Relaxed structures from a DFT study of Ga on W's site at the top of the slip by 1/2[11-1] on (112) in W (Im-3m)

They can include metastable forms and reference structures, such as a clean host or a free molecule. Learned potentials proposed many of the starting structures, and made any amorphous part.

A guest at one site (GaW101), relaxed in r2SCAN with the slip held:
102
Lattice="0 -8.9631 0 8.2331 4.4815 0 0.6495 -2.2408 22.1807" pbc="T T T"
W 6.403 -2.241 0.55
W 0.915 -6.723 0.551
W 3.658 -6.722 0.551
W 0.915 -2.241 0.551
W 3.659 -2.241 0.551
W 6.404 2.242 0.551
W 1.829 -4.481 1.846
W 4.576 -4.482 1.848
W 7.317 -4.482 1.847
W 1.83 -0.001 1.847
W 4.573 0 1.844
W 7.319 0 1.846
W 2.745 -6.722 3.142
W 2.745 -2.241 3.142
W 5.489 -2.239 3.143
W 8.233 -2.241 3.14
W 5.488 2.239 3.143
W 8.232 2.241 3.14
W 0.914 -8.963 4.433
W 0.915 -4.482 4.44
W 3.657 -4.482 4.434
W 6.406 -4.482 4.444
W 3.66 0 4.431
W 6.403 0 4.434
W 1.83 -6.718 5.732
W 4.574 -6.721 5.734
W 1.829 -2.244 5.732
W 4.574 -2.242 5.733
W 7.319 -2.243 5.729
W 7.318 2.242 5.729
W 2.745 -4.481 7.019
W 5.469 -4.48 7.012
W 8.243 -4.481 7.025
W 2.752 -0.001 7.005
W 5.493 -0.001 7.007
W 8.23 0 7.009
W 0.924 -6.712 8.325
W 3.648 -6.748 8.338
W 0.92 -2.251 8.325
W 3.643 -2.216 8.336
W 6.41 -2.247 8.307
W 6.409 2.247 8.307
Ga 1.808 -8.963 9.517
W 1.851 -4.483 9.591
W 4.592 -4.48 9.604
W 7.272 -4.479 9.589
W 4.641 -0.002 9.582
W 7.281 0 9.597
W 1.547 -2.194 11.049
W 1.547 -6.772 11.05
W 4.316 -6.694 11.115
W 4.323 -2.269 11.114
W 7.057 -2.249 11.096
W 7.062 2.252 11.096
W 2.473 -8.964 12.326
W 2.481 -4.481 12.378
W 5.225 -4.481 12.398
W 7.95 -4.482 12.418
W 5.215 0 12.362
W 7.997 0.001 12.368
W 0.653 -6.723 13.671
W 3.39 -6.723 13.677
W 6.138 -6.73 13.685
W 0.653 -2.24 13.672
W 3.391 -2.24 13.676
W 6.138 -2.233 13.686
W 4.302 0 14.945
W 1.565 -8.963 14.955
W 1.566 -4.481 14.954
W 4.31 -4.483 14.963
W 7.054 -4.481 14.968
W 7.056 0 14.952
W 2.478 -6.722 16.252
W 5.223 -6.723 16.255
W 2.479 -2.241 16.251
W 5.223 -2.239 16.255
W 7.969 -2.239 16.257
W 7.969 2.239 16.257
W 0.651 -8.963 17.548
W 3.394 -8.963 17.548
W 0.649 -4.481 17.548
W 3.393 -4.481 17.549
W 6.138 0 17.547
W 6.138 -4.482 17.554
W 1.563 -6.722 18.845
W 4.309 -6.723 18.844
W 7.054 -6.722 18.846
W 1.564 -2.241 18.845
W 4.309 -2.24 18.845
W 7.053 -2.241 18.845
W 2.479 -8.962 20.139
W 2.479 -4.481 20.14
W 5.222 -4.483 20.139
W 7.968 -4.482 20.141
W 5.224 0.001 20.139
W 7.968 0 20.139
W 0.65 -6.722 21.435
W 3.394 -6.722 21.435
W 6.137 -6.723 21.435
W 0.651 -2.241 21.436
W 3.393 -2.24 21.435
W 6.138 -2.241 21.436

A guest at one site (GaW101), relaxed in r2SCAN with the slip held:
102
Lattice="0 -8.9631 0 8.2331 4.4815 0 0.6495 -2.2408 22.1807" pbc="T T T"
W 3.659 -6.722 0.548
W 6.402 -2.242 0.55
W 0.917 -6.723 0.552
W 0.913 -2.24 0.55
W 3.66 -2.24 0.551
W 6.405 2.242 0.552
W 1.83 -4.482 1.844
W 4.573 -4.483 1.843
W 7.319 -4.481 1.843
W 1.83 0 1.845
W 4.573 0.002 1.844
W 7.319 -0.001 1.843
W 2.742 -6.722 3.141
W 2.743 -2.241 3.137
W 5.495 -2.241 3.147
W 8.23 -2.241 3.136
W 5.488 2.241 3.138
W 8.233 2.24 3.142
W 0.914 -8.968 4.433
W 0.914 -4.477 4.433
W 3.662 -4.478 4.427
W 6.401 -4.479 4.43
W 3.663 -0.003 4.427
W 6.401 -0.003 4.431
W 1.834 -6.723 5.706
W 4.575 -6.722 5.726
W 1.833 -2.24 5.726
W 4.557 -2.24 5.727
W 7.307 2.241 5.723
W 7.336 -2.242 5.756
W 2.74 -4.503 7.01
W 5.492 -4.477 7.001
W 8.233 -4.491 7.008
W 2.74 0.021 7.01
W 5.493 -0.004 7.002
W 8.234 0.01 7.007
Ga 0.932 -6.723 8.325
W 3.693 -6.722 8.304
W 0.914 -2.24 8.301
W 3.662 -2.242 8.305
W 6.355 -2.24 8.305
W 6.398 2.241 8.309
W 1.852 -8.995 9.598
W 1.849 -4.452 9.598
W 4.553 -4.477 9.602
W 7.318 -4.441 9.567
W 4.556 -0.003 9.6
W 7.315 -0.04 9.569
W 1.569 -6.722 11.043
W 4.307 -6.723 11.103
W 1.572 -2.241 11.11
W 4.307 -2.239 11.099
W 7.019 -2.239 11.123
W 7.078 2.239 11.069
W 2.475 -8.959 12.376
W 2.478 -4.487 12.375
W 5.225 -4.49 12.391
W 7.969 -4.48 12.382
W 5.225 0.009 12.392
W 7.969 0 12.383
W 0.652 -6.722 13.672
W 3.387 -6.722 13.67
W 6.144 -6.722 13.676
W 0.651 -2.242 13.684
W 3.394 -2.241 13.684
W 6.136 -2.24 13.686
W 1.563 -8.961 14.962
W 1.564 -4.484 14.964
W 4.309 -4.482 14.963
W 7.055 -4.483 14.963
W 4.308 0.001 14.962
W 7.054 0 14.965
W 2.478 -6.721 16.254
W 5.223 -6.722 16.254
W 2.48 -2.241 16.256
W 5.224 -2.242 16.258
W 7.968 -2.241 16.255
W 7.968 2.241 16.256
W 0.65 -8.963 17.551
W 3.395 -8.963 17.552
W 0.65 -4.481 17.551
W 3.394 -4.482 17.553
W 6.138 -4.482 17.552
W 6.138 0.001 17.552
W 1.564 -6.722 18.845
W 4.308 -6.722 18.846
W 7.052 -6.723 18.845
W 1.565 -2.241 18.845
W 4.309 -2.241 18.846
W 7.054 -2.24 18.847
W 2.478 -8.963 20.14
W 2.479 -4.482 20.141
W 5.223 -4.482 20.141
W 7.969 -4.482 20.142
W 5.223 0 20.143
W 7.968 0 20.141
W 0.649 -6.722 21.437
W 3.394 -6.722 21.434
W 6.139 -6.722 21.435
W 0.65 -2.241 21.436
W 3.394 -2.242 21.434
W 6.138 -2.241 21.435

A guest at one site (GaW101), relaxed in r2SCAN with the slip held:
102
Lattice="0 -8.9631 0 8.2331 4.4815 0 0.6495 -2.2408 22.1807" pbc="T T T"
W 0.915 -6.722 0.55
W 0.915 -2.24 0.55
W 3.66 -6.722 0.552
W 3.66 -2.241 0.551
W 6.402 -2.239 0.55
W 6.402 2.238 0.55
W 1.828 -4.481 1.846
W 4.574 -4.482 1.843
W 1.827 0 1.839
W 4.572 0 1.846
W 7.318 0 1.847
W 7.324 -4.481 1.853
W 2.744 -6.72 3.135
W 2.745 -2.244 3.135
W 5.493 -2.244 3.135
W 8.229 -2.244 3.132
W 5.493 2.245 3.135
W 8.229 2.244 3.132
W 0.91 -4.481 4.429
W 3.665 -4.482 4.428
W 6.384 -4.481 4.437
W 3.664 0 4.407
W 6.407 0 4.43
W 0.925 -8.964 4.458
W 1.828 -6.693 5.709
W 4.568 -6.747 5.74
W 1.829 -2.268 5.709
W 4.568 -2.217 5.738
W 7.326 -2.243 5.723
W 7.325 2.242 5.723
W 2.747 -4.482 7.005
W 5.49 -4.481 7.008
W 8.2 -4.481 6.996
Ga 2.743 0 6.992
W 5.522 -0.001 7.009
W 8.231 0 7.011
W 0.923 -6.742 8.278
W 3.659 -6.702 8.319
W 3.659 -2.261 8.319
W 0.92 -2.222 8.28
W 6.397 -2.238 8.313
W 6.397 2.239 8.314
W 1.823 -8.961 9.585
W 1.831 -4.484 9.593
W 4.594 -4.481 9.594
W 7.334 -4.479 9.596
W 4.525 -0.002 9.556
W 7.337 -0.001 9.593
W 1.56 -6.731 11.089
W 4.316 -6.729 11.095
W 1.565 -2.235 11.089
W 4.319 -2.234 11.096
W 7.047 -2.246 11.105
W 7.045 2.248 11.101
W 2.474 -8.964 12.377
W 2.483 -4.482 12.378
W 5.221 -4.482 12.392
W 7.968 -4.482 12.39
W 5.223 0.002 12.372
W 7.971 0 12.383
W 0.649 -6.722 13.683
W 3.393 -6.724 13.68
W 6.138 -6.723 13.687
W 0.65 -2.242 13.681
W 3.395 -2.239 13.68
W 6.138 -2.24 13.687
W 1.564 -8.963 14.964
W 1.566 -4.481 14.963
W 4.309 -4.481 14.966
W 7.053 -4.482 14.965
W 4.307 0 14.964
W 7.052 0.001 14.961
W 2.478 -6.722 16.258
W 5.223 -6.722 16.257
W 2.478 -2.242 16.258
W 5.224 -2.24 16.258
W 7.968 -2.24 16.26
W 7.969 2.24 16.26
W 0.65 -8.963 17.553
W 3.394 -8.962 17.552
W 0.65 -4.482 17.551
W 3.394 -4.482 17.552
W 6.138 -4.483 17.554
W 6.138 0.001 17.553
W 1.565 -6.722 18.847
W 4.308 -6.723 18.848
W 7.053 -6.723 18.847
W 1.565 -2.241 18.848
W 4.308 -2.241 18.847
W 7.052 -2.241 18.848
W 2.479 -8.964 20.143
W 2.479 -4.481 20.142
W 5.223 -4.483 20.14
W 7.968 -4.482 20.142
W 5.223 0.001 20.141
W 7.968 0.001 20.142
W 0.65 -6.722 21.437
W 3.394 -6.722 21.437
W 6.139 -6.722 21.439
W 0.647 -2.241 21.437
W 3.395 -2.241 21.439
W 6.139 -2.241 21.436

A guest at one site (GaW101), relaxed in r2SCAN with the slip held:
102
Lattice="0 -8.9631 0 8.2331 4.4815 0 0.6495 -2.2408 22.1807" pbc="T T T"
W 3.689 -6.723 0.549
W 0.915 -2.241 0.548
W 3.667 -2.24 0.543
W 6.374 -2.24 0.548
Ga 0.915 -6.723 0.551
W 6.396 2.241 0.553
W 4.563 -4.482 1.844
W 7.326 -4.458 1.827
W 4.563 0.001 1.844
W 7.326 -0.023 1.827
W 1.832 -4.455 1.851
W 1.833 -0.027 1.851
W 2.729 -6.722 3.108
W 2.748 -2.24 3.132
W 5.486 -2.241 3.133
W 5.509 2.241 3.128
W 8.229 2.24 3.135
W 8.23 -2.24 3.158
W 0.915 -8.967 4.427
W 0.915 -4.477 4.427
W 3.662 -4.486 4.429
W 6.4 -4.485 4.428
W 3.663 0.004 4.429
W 6.4 0.004 4.428
W 1.833 -6.723 5.725
W 4.568 -6.722 5.71
W 1.83 -2.241 5.717
W 4.575 -2.241 5.716
W 7.32 -2.241 5.715
W 7.318 2.241 5.72
W 2.745 -4.482 6.999
W 5.489 -4.479 7
W 8.232 -4.481 6.999
W 2.744 0 7
W 5.489 -0.002 7
W 8.233 -0.001 6.999
W 0.915 -6.723 8.294
W 3.663 -6.722 8.298
W 0.914 -2.241 8.299
W 3.657 -2.241 8.3
W 6.403 -2.24 8.302
W 6.403 2.24 8.296
W 1.83 -8.962 9.587
W 1.829 -4.481 9.588
W 4.572 -4.482 9.589
W 7.319 -4.483 9.591
W 4.576 -0.002 9.59
W 7.317 0.002 9.589
W 1.561 -6.721 11.097
W 4.306 -6.721 11.096
W 1.567 -2.241 11.097
W 4.311 -2.242 11.096
W 7.052 -2.24 11.099
W 7.055 2.239 11.096
W 2.48 -8.963 12.385
W 2.478 -4.481 12.388
W 5.225 -4.482 12.387
W 7.968 -4.481 12.388
W 5.221 0 12.389
W 7.969 0.001 12.389
W 0.649 -6.723 13.687
W 3.394 -6.721 13.686
W 6.138 -6.722 13.686
W 0.65 -2.24 13.687
W 3.395 -2.243 13.686
W 6.138 -2.241 13.687
W 1.567 -8.963 14.969
W 1.563 -4.482 14.968
W 4.309 -4.482 14.97
W 7.051 -4.481 14.969
W 4.309 0 14.966
W 7.053 0 14.968
W 2.48 -6.722 16.264
W 5.222 -6.724 16.263
W 2.48 -2.241 16.263
W 5.222 -2.239 16.263
W 7.968 -2.242 16.262
W 7.969 2.242 16.262
W 0.646 -8.963 17.552
W 3.392 -8.963 17.559
W 0.649 -4.481 17.559
W 3.394 -4.482 17.556
W 6.144 -4.482 17.566
W 6.139 0 17.56
W 1.564 -6.718 18.849
W 4.313 -6.719 18.847
W 7.049 -6.718 18.846
W 1.564 -2.246 18.849
W 4.313 -2.244 18.847
W 7.05 -2.245 18.847
W 2.481 -8.963 20.118
W 2.485 -4.481 20.141
W 5.203 -4.481 20.149
W 5.226 0 20.142
W 7.964 0 20.144
W 7.982 -4.481 20.167
W 0.648 -6.697 21.426
W 3.386 -6.747 21.449
W 6.148 -6.722 21.432
W 0.648 -2.266 21.425
W 3.385 -2.216 21.449
W 6.148 -2.241 21.431

A guest at one site (GaW101), relaxed in r2SCAN with the slip held:
102
Lattice="0 -8.9631 0 8.2331 4.4815 0 0.6495 -2.2408 22.1807" pbc="T T T"
W 6.411 -2.216 0.533
W 6.412 2.217 0.533
W 0.918 -6.749 0.557
W 3.649 -6.721 0.551
W 0.916 -2.215 0.558
W 3.649 -2.242 0.551
W 1.816 -4.482 1.815
W 4.595 -4.481 1.833
W 7.313 -4.482 1.841
W 1.833 0 1.838
W 4.571 0 1.84
W 7.316 0 1.864
W 2.748 -6.718 3.135
W 2.748 -2.245 3.136
W 5.485 -2.245 3.135
W 8.233 -2.245 3.134
W 5.485 2.244 3.135
W 8.234 2.246 3.134
W 0.916 -8.963 4.423
W 0.918 -4.482 4.43
W 3.653 -4.481 4.416
W 6.403 -4.481 4.426
W 3.659 0 4.422
W 6.406 0 4.422
W 1.829 -6.721 5.72
W 4.575 -6.725 5.72
W 1.829 -2.242 5.721
W 4.575 -2.238 5.72
W 7.318 -2.241 5.72
W 7.318 2.241 5.719
W 2.747 -4.482 6.998
W 5.488 -4.481 6.998
W 8.234 -4.482 7
W 2.744 0 7
W 5.489 0 7.002
W 8.23 0 6.998
W 0.915 -6.723 8.299
W 3.659 -6.722 8.302
W 0.916 -2.241 8.299
W 3.658 -2.242 8.301
W 6.403 -2.242 8.303
W 6.403 2.243 8.302
W 1.831 -8.963 9.589
W 1.828 -4.483 9.589
W 4.57 -4.48 9.59
W 7.318 -4.481 9.59
W 4.576 -0.001 9.587
W 7.32 0.001 9.59
W 1.562 -6.723 11.098
W 4.306 -6.721 11.101
W 1.564 -2.241 11.099
W 4.313 -2.242 11.098
W 7.055 -2.24 11.099
W 7.051 2.241 11.099
W 2.479 -8.966 12.386
W 2.479 -4.48 12.386
W 5.225 -4.481 12.387
W 7.967 -4.481 12.389
W 5.223 -0.001 12.386
W 7.968 0 12.389
W 0.652 -6.722 13.69
W 3.394 -6.723 13.686
W 6.138 -6.722 13.688
W 0.649 -2.241 13.688
W 3.394 -2.241 13.69
W 6.136 -2.24 13.69
W 1.565 -8.963 14.969
W 1.565 -4.481 14.969
W 4.308 -4.484 14.969
W 7.053 -4.481 14.968
W 4.308 0.002 14.969
W 7.053 -0.001 14.968
W 2.477 -6.722 16.266
W 5.223 -6.722 16.266
W 2.48 -2.241 16.263
W 5.23 -2.241 16.272
W 7.965 -2.241 16.258
W 7.966 2.241 16.266
W 0.649 -8.968 17.555
W 3.398 -8.967 17.554
W 0.649 -4.477 17.555
W 3.398 -4.477 17.554
W 6.135 -4.477 17.552
W 6.135 -0.004 17.553
W 1.567 -6.722 18.825
W 4.312 -6.723 18.848
W 1.569 -2.241 18.847
W 7.05 -6.723 18.85
W 4.287 -2.241 18.855
W 7.067 -2.24 18.874
W 5.234 -4.481 20.137
W 7.966 -4.507 20.131
W 5.233 -0.001 20.137
W 7.965 0.027 20.131
W 2.47 -8.939 20.155
W 2.471 -4.506 20.155
Ga 0.649 -6.722 21.434
W 3.423 -6.723 21.434
W 6.13 -6.722 21.44
W 0.649 -2.241 21.434
W 3.402 -2.241 21.429
W 6.109 -2.24 21.435
